Relaxed structures: P3221 SiO2(01-11) on Pmc21 ScAlN2(010) [wurtzite (10-10)]

2 cells of SiO2(01-11) on 4 of ScAlN2(010), with [2-1-10] along [001]; the film is strained by +1.2% and −2.9% in the plane and +0.0% along its normal. The learned potential PET-MAD placed the film on the substrate, for up to three pairs of terminations. DFT then relaxed up to 6 Å on each side of the interface, with the rest of the substrate held and the rest of the film rigid, and the same atoms of each slab alone.

The interface (32 Al, 64 N, 72 O, 32 Sc and 36 Si atoms), relaxed in r2SCAN+rVV10:
236
Lattice="0 4.9339 0 -13.2869 0 0 0 0 56" pbc="T T F"
N -9.972 2.862 7.177
N -6.65 2.862 7.177
N -3.328 2.862 7.177
N -0.006 2.862 7.177
Sc -9.971 4.903 7.152
Sc -6.649 4.903 7.152
Sc -3.328 4.903 7.152
Sc -0.006 4.903 7.152
Al -11.633 2.433 8.014
Al -8.311 2.433 8.014
Al -4.989 2.433 8.014
Al -1.668 2.433 8.014
N -11.633 0.511 8.159
N -8.311 0.511 8.159
N -4.989 0.511 8.159
N -1.667 0.511 8.159
N -11.631 2.97 9.828
N -8.31 2.97 9.828
N -4.988 2.97 9.828
N -1.666 2.97 9.828
Al -11.631 4.844 9.948
Al -8.309 4.844 9.948
Al -4.988 4.844 9.948
Al -1.666 4.844 9.948
N -9.97 0.309 10.853
N -6.648 0.309 10.853
N -3.326 0.309 10.853
N -0.005 0.309 10.853
Sc -9.969 2.473 10.9
Sc -6.647 2.473 10.9
Sc -3.325 2.473 10.9
Sc -0.004 2.473 10.9
Sc -9.965 0.003 12.969
Sc -6.644 0.003 12.969
Sc -3.322 0.003 12.969
Sc 0 0.003 12.969
N -9.965 2.775 13.017
N -6.644 2.775 13.017
N -3.322 2.775 13.017
N 0 2.775 13.017
Al -11.626 2.375 13.944
Al -8.304 2.375 13.944
Al -4.983 2.375 13.944
Al -1.661 2.375 13.944
N -11.626 0.497 14.063
N -8.304 0.497 14.063
N -4.983 0.497 14.063
N -1.661 0.497 14.063
N -11.626 2.964 15.716
N -8.304 2.964 15.716
N -4.983 2.964 15.716
N -1.661 2.964 15.716
Al -11.626 4.842 15.834
Al -8.304 4.842 15.834
Al -4.983 4.842 15.834
Al -1.661 4.842 15.834
N -9.965 0.308 16.762
N -6.644 0.308 16.762
N -3.322 0.308 16.762
N 0 0.308 16.762
Sc -9.965 2.47 16.81
Sc -6.644 2.47 16.81
Sc -3.322 2.47 16.81
Sc 0 2.47 16.81
Sc -9.965 0.003 18.885
Sc -6.644 0.003 18.885
Sc -3.322 0.003 18.885
Sc 0 0.003 18.885
N -9.965 2.775 18.933
N -6.644 2.775 18.933
N -3.322 2.775 18.933
N 0 2.775 18.933
Al -11.626 2.375 19.86
Al -8.304 2.375 19.86
Al -4.983 2.375 19.86
Al -1.661 2.375 19.86
N -11.626 0.497 19.979
N -8.304 0.497 19.979
N -4.983 0.497 19.979
N -1.661 0.497 19.979
N -11.626 2.964 21.631
N -8.304 2.964 21.631
N -4.983 2.964 21.631
N -1.661 2.964 21.631
Al -11.626 4.842 21.75
Al -8.304 4.842 21.75
Al -4.983 4.842 21.75
Al -1.661 4.842 21.75
N -9.965 0.308 22.677
N -6.644 0.308 22.677
N -3.322 0.308 22.677
N 0 0.308 22.677
Sc -9.965 2.47 22.725
Sc -6.644 2.47 22.725
Sc -3.322 2.47 22.725
Sc 0 2.47 22.725
Sc -13.276 0.012 24.803
Sc -6.63 0.011 24.813
Sc -3.333 0.021 24.782
N -9.969 2.749 24.826
N -13.274 2.783 24.836
N -3.333 2.81 24.833
Sc -9.956 4.903 24.773
N -6.621 2.781 24.851
Al -8.3 2.341 25.709
Al -1.667 2.415 25.742
N -1.689 0.543 25.842
Al -11.632 2.344 25.778
Al -4.954 2.413 25.82
N -11.576 0.457 25.88
N -8.324 0.459 25.892
N -4.961 0.535 25.907
N -8.313 2.897 27.457
N -1.668 3.061 27.486
Al -1.542 0.023 27.613
N -11.637 2.898 27.556
N -4.917 3.031 27.623
Al -11.701 4.761 27.644
Al -8.232 4.747 27.657
Al -5.066 4.919 27.675
N -13.25 0.491 28.337
N -6.67 0.364 28.458
Sc -9.917 2.335 28.528
Sc -6.724 2.357 28.679
Sc -0.026 2.482 28.733
Sc -3.22 2.925 28.687
N -3.333 0.492 28.789
N -10.009 4.888 28.814
O -8.476 2.033 29.968
O -1.102 3.591 30.191
Si -3.535 0.821 30.46
Si -10.146 4.523 30.501
O -11.275 3.19 30.701
O -3.94 2.458 30.776
O -13.111 1.186 30.908
O -6.392 3.003 30.957
O -4.78 0.034 31.108
Si -0.847 4.813 31.178
Si -7.981 2.737 31.284
O -2.262 0.648 31.417
O -10.624 0.798 31.432
O -8.828 4.099 31.393
Si -11.803 1.858 31.589
Si -4.979 3.456 31.595
O -7.956 1.832 32.581
O -0.411 4.208 32.632
O -12.101 1.929 33.166
O -4.941 3.543 33.218
Si -7.61 1.475 34.092
O -3.65 0.807 34.168
O -10.232 3.253 34.208
Si -0.814 4.055 34.182
O -6.186 0.76 34.257
O -2.052 2.998 34.404
Si -4.898 4.731 34.368
O -8.728 0.423 34.528
Si -11.64 2.556 34.572
O -1.152 0.568 34.794
O -7.714 2.874 34.916
Si -2.432 1.518 34.968
O -12.794 3.591 35.011
Si -8.999 3.867 35.029
O -11.488 1.538 35.817
O -4.845 4.005 35.817
O -2.82 1.543 36.547
O -9.463 4.01 36.547
Si -11.771 1.529 37.409
Si -5.128 3.996 37.409
O -7.963 0.958 37.525
O -1.319 3.425 37.525
O -13.022 0.554 37.721
O -6.379 3.021 37.721
Si -2.572 2.464 37.843
Si -9.215 4.931 37.843
O -5.417 0.551 37.956
O -12.061 3.018 37.956
O -10.476 0.948 38.162
O -3.833 3.415 38.162
Si -6.662 1.533 38.273
Si -0.019 4 38.273
O -2.315 1.538 39.137
O -8.959 4.005 39.137
O -6.933 1.543 39.867
O -0.29 4.01 39.867
Si -2.598 1.529 40.73
Si -9.242 3.996 40.73
O -12.076 0.958 40.845
O -5.433 3.425 40.845
O -3.849 0.554 41.041
O -10.493 3.021 41.041
Si -6.686 2.464 41.163
Si -0.042 4.931 41.163
O -9.531 0.551 41.277
O -2.888 3.018 41.277
O -1.303 0.948 41.483
O -7.947 3.415 41.483
Si -10.776 1.533 41.593
Si -4.133 4 41.593
O -6.429 1.538 42.457
O -13.072 4.005 42.457
O -11.047 1.543 43.187
O -4.404 4.01 43.187
O -2.961 1.048 43.987
Si -6.753 1.509 44.031
O -9.604 3.515 43.987
Si -0.109 3.976 44.031
O -7.928 0.47 44.248
O -1.285 2.937 44.248
Si -10.718 2.465 44.447
Si -4.075 4.932 44.447
O -0.425 0.5 44.599
O -7.069 2.967 44.599
Si -1.683 1.51 44.877
Si -8.326 3.977 44.877
O -5.432 0.929 44.99
O -12.075 3.396 44.99
O -10.243 1.55 45.647
O -3.599 4.017 45.647
O -2.112 1.514 46.401
O -8.756 3.98 46.401
Si -5.699 1.288 46.904
Si -12.342 3.755 46.904
O -7.228 0.984 46.987
O -0.585 3.45 46.987
O -11.963 0.338 47.058
O -5.319 2.804 47.058
Si -10.703 1.346 47.208
Si -4.06 3.813 47.208
O -4.667 0.32 47.621
O -11.31 2.787 47.621
Si -1.587 2.336 47.774
Si -8.231 4.802 47.774
O -9.54 0.812 48.123
O -2.897 3.279 48.123
O -0.935 1.48 48.862
O -7.578 3.947 48.862

The strained slab of P3221 SiO2(01-11) alone (72 O and 36 Si atoms), relaxed in r2SCAN+rVV10:
108
Lattice="0 4.9339 0 -13.2869 0 0 0 0 32" pbc="T T F"
O -1.933 4.304 6.689
O -8.894 3.011 6.758
O -13.019 0.915 7.443
O -6.388 3.473 7.468
O -10.455 0.471 7.58
Si -9.975 3.88 7.712
Si -1.067 0.013 7.766
O -11.281 2.955 7.829
O -4.574 0.414 7.977
Si -7.822 2.954 8.006
Si -11.681 1.409 8.131
Si -5.122 3.886 8.349
O -3.916 2.848 8.405
O -1.957 1.137 8.709
Si -3.493 1.356 8.664
O -8.799 3.933 8.902
O -7.506 1.696 9.013
O -0.601 3.982 9.058
O -11.81 1.369 9.77
O -5.606 3.978 9.899
O -3.811 0.909 10.576
Si -7.687 1.613 10.643
Si -0.962 3.898 10.592
O -10.524 3.45 10.794
O -2.263 2.937 10.919
Si -11.705 2.379 11.023
Si -5.181 0.002 11.096
O -8.882 0.625 11.062
O -1.306 0.387 11.316
O -7.927 3.065 11.285
O -6.309 1.098 11.354
O -13.032 3.225 11.381
Si -2.462 1.465 11.52
Si -9.207 4.036 11.499
O -11.486 1.541 12.369
O -4.843 4.008 12.369
O -2.817 1.545 13.099
O -9.461 4.012 13.099
Si -11.769 1.532 13.961
Si -5.125 3.998 13.961
O -7.96 0.961 14.077
O -1.317 3.428 14.077
O -13.02 0.556 14.273
O -6.377 3.023 14.273
Si -2.569 2.466 14.395
Si -9.213 4.933 14.395
O -5.415 0.553 14.508
O -12.058 3.02 14.508
O -10.474 0.951 14.714
O -3.831 3.417 14.714
Si -6.66 1.535 14.825
Si -0.017 4.002 14.825
O -2.313 1.541 15.689
O -8.956 4.008 15.689
O -6.931 1.545 16.419
O -0.287 4.012 16.419
Si -2.596 1.532 17.282
Si -9.239 3.998 17.282
O -12.074 0.961 17.397
O -5.43 3.428 17.397
O -3.847 0.556 17.593
O -10.49 3.023 17.593
Si -6.683 2.466 17.716
Si -0.04 4.933 17.716
O -9.529 0.553 17.829
O -2.885 3.02 17.829
O -1.301 0.951 18.035
O -7.944 3.417 18.035
Si -10.774 1.535 18.145
Si -4.13 4.002 18.145
O -6.427 1.541 19.009
O -13.07 4.008 19.009
O -11.045 1.545 19.739
O -4.401 4.012 19.739
O -2.959 1.051 20.54
O -9.602 3.518 20.54
Si -6.75 1.511 20.584
Si -0.107 3.978 20.584
O -7.926 0.472 20.8
O -1.282 2.939 20.8
Si -4.072 0 21
Si -10.716 2.467 21
O -0.423 0.502 21.151
O -7.066 2.969 21.151
Si -1.68 1.512 21.429
Si -8.324 3.979 21.429
O -5.429 0.931 21.542
O -12.073 3.398 21.542
O -10.241 1.552 22.199
O -3.597 4.019 22.199
O -2.11 1.516 22.953
O -8.754 3.983 22.953
O -7.226 0.986 23.539
Si -5.696 1.291 23.456
O -0.582 3.453 23.539
Si -12.34 3.757 23.456
O -11.96 0.34 23.61
O -5.317 2.807 23.61
Si -10.701 1.348 23.76
Si -4.058 3.815 23.76
O -4.665 0.322 24.173
O -11.308 2.789 24.173
Si -1.585 2.338 24.326
Si -8.229 4.805 24.326
O -9.538 0.815 24.675
O -2.894 3.281 24.675
O -0.932 1.482 25.414
O -7.575 3.949 25.414
